Relaxed surfaces of PbTi2O6 (C2/m)

Miller indices refer to the conventional cell with roughly a = 9.7 Å, b = 3.7 Å, c = 6.8 Å, beta = 119.3°. A slab's termination, or an adsorbate's site, needn't be the most stable one. Unless it was free, the lattice is the bulk crystal's, which may come from another functional.

A (001) slab (18 O, 3 Pb and 6 Ti atoms), relaxed in r2SCAN+rVV10 with the first 12 atoms held:
27
Lattice="3.6511 0 0 -1.8255 4.8966 0 0 0 31.5241" pbc="T T F"
Ti 0 0.06 11.678
O 0 1.873 12.14
O 1.826 4.099 13.367
Pb 0 2.913 13.988
O 1.826 1.726 14.608
O 0 3.953 15.835
Ti 1.826 0.869 16.297
O 0 1.282 16.479
O 1.826 2.56 17.514
Ti 0 2.973 17.696
O 0 4.786 18.157
O 0 2.116 19.384
O 1.826 0.942 7.112
Pb 0 0.06 7.942
O 0 3.605 8.538
O 0 1.038 9.824
Ti 0 2.851 10.277
O 1.826 3.27 10.457
O 0 4.545 11.488
Pb 1.826 0.916 20.018
O 1.826 4.745 20.746
O 1.826 2.106 21.861
O 0 4.347 22.538
Ti 1.826 3.931 22.559
Ti 1.826 1.282 23.53
O 0 0.718 23.76
O 1.826 2.907 24.185

A (001) slab (18 O, 3 Pb and 6 Ti atoms), relaxed in r2SCAN+rVV10:
27
Lattice="3.6511 0 0 -1.8255 4.8966 0 0 0 31.7165" pbc="T T F"
O 0 1.892 7.092
Ti 1.826 2.161 7.609
O 1.826 3.876 8.051
O 1.826 1.209 9.179
Pb 1.826 4.893 9.842
O 0 3.741 10.491
O 0 1.046 11.672
Ti 0 2.86 12.152
O 1.826 3.263 12.35
O 0 4.552 13.369
Ti 0 0.061 13.553
O 0 1.872 14.011
O 1.826 4.101 15.24
Pb 0 2.913 15.858
O 1.826 1.725 16.477
O 0 3.953 17.705
Ti 1.826 0.868 18.164
O 0 1.274 18.348
O 1.826 2.563 19.367
Ti 0 2.965 19.565
O 0 4.78 20.044
O 0 2.084 21.226
Pb 1.826 0.933 21.875
O 1.826 4.616 22.537
O 1.826 1.949 23.665
Ti 1.826 3.665 24.108
O 0 3.934 24.624
